Relaxed surfaces of K2N12Hf9 (C2/m)

Miller indices refer to the conventional cell with roughly a = 5.7 Å, b = 9.8 Å, c = 11.7 Å, beta = 99.3°. A slab's termination, or an adsorbate's site, needn't be the most stable one. Unless it was free, the lattice is the bulk crystal's, which may come from another functional.

A (001) slab (9 Hf, 2 K and 12 N atoms), relaxed in r2SCAN:
23
Lattice="5.6003 0 0 -2.8002 4.8498 0 0 0 27.3936" pbc="T T F"
K 2.8 1.616 7.938
N 1.88 0.021 10.028
N 4.643 1.617 10.028
N 1.879 3.212 10.028
Hf 0.916 1.617 10.907
Hf -1.858 3.248 10.906
Hf 0.942 4.834 10.907
N 0 0 12.435
N 0.001 3.233 12.435
N 2.801 1.616 12.45
Hf 1.867 0 13.697
Hf 4.663 1.619 13.697
Hf 1.872 3.23 13.697
N -1.866 3.233 14.943
N 3.734 0 14.958
N 0.934 1.617 14.958
Hf -0.008 0.015 16.487
Hf 2.792 1.601 16.488
Hf 0.018 3.233 16.487
N -0.945 1.638 17.365
N 1.892 3.233 17.365
N -0.945 4.828 17.365
K -1.866 3.233 19.456

A (001) slab with K2 beyond the crystal's formula (18 Hf, 6 K and 24 N atoms), relaxed in r2SCAN:
48
Lattice="5.6001 0 0 0.0004 9.6999 0 0 0 27.3936" pbc="T T F"
K 0.461 4.866 7.774
K 2.921 1.812 7.894
K 2.924 7.9 7.898
N 4.641 1.624 10.021
N 1.867 3.242 10.007
N 1.865 6.461 10.009
N 4.64 8.074 10.024
N 1.889 9.698 9.973
N 4.69 4.852 10.058
Hf 3.735 0.002 10.929
Hf 0.92 1.616 10.878
Hf 3.738 3.248 10.933
Hf 3.734 6.452 10.934
Hf 0.916 8.085 10.879
Hf 0.947 4.849 10.987
N 2.791 1.613 12.428
N 0.002 3.227 12.426
N 2.803 4.855 12.437
N 0.008 6.476 12.438
N 2.797 8.082 12.438
N 0.007 9.695 12.413
Hf 4.673 1.622 13.683
Hf 1.867 3.233 13.697
Hf 4.661 4.844 13.711
Hf 1.864 6.468 13.712
Hf 4.667 8.083 13.697
Hf 1.869 9.698 13.682
N 0.93 1.611 14.956
N 3.731 3.239 14.968
N 0.942 4.853 14.965
N 3.726 6.471 14.981
N 0.937 8.084 14.955
N 3.726 9.69 14.956
Hf 2.786 1.616 16.407
Hf 5.599 0.014 16.459
Hf 5.595 3.218 16.461
Hf 2.813 4.85 16.516
Hf 5.599 6.464 16.465
Hf 2.817 8.081 16.514
N 4.643 1.614 17.336
N 1.868 0.005 17.384
N 1.866 3.224 17.386
N 4.692 4.841 17.373
N 1.845 6.468 17.421
N 4.694 8.092 17.37
K 0.812 4.654 19.499
K 0.809 8.265 19.496
K 3.273 1.599 19.62

A (001) slab with K2 beyond the crystal's formula (9 Hf, 4 K and 12 N atoms), relaxed in r2SCAN:
25
Lattice="5.6003 0 0 -2.8002 4.8498 0 0 0 27.3936" pbc="T T F"
K 2.8 1.617 7.935
K 0 3.233 7.935
N 1.892 0 9.997
N -0.945 1.638 9.997
N 1.855 3.212 9.997
Hf 3.75 0 10.951
Hf 0.926 1.603 10.951
Hf -1.874 3.247 10.951
N 0 0 12.409
N 2.801 1.616 12.421
N 0.001 3.233 12.421
Hf 1.867 0 13.697
Hf -0.933 1.62 13.697
Hf 1.867 3.23 13.697
N 3.734 0 14.984
N 0.934 1.616 14.972
N -1.867 3.233 14.972
Hf 5.585 0 16.443
Hf 2.809 1.603 16.443
Hf 0.009 3.247 16.443
N 1.843 0 17.396
N -0.921 1.638 17.396
N 1.88 3.212 17.396
K 0.934 1.617 19.459
K -1.866 3.233 19.459
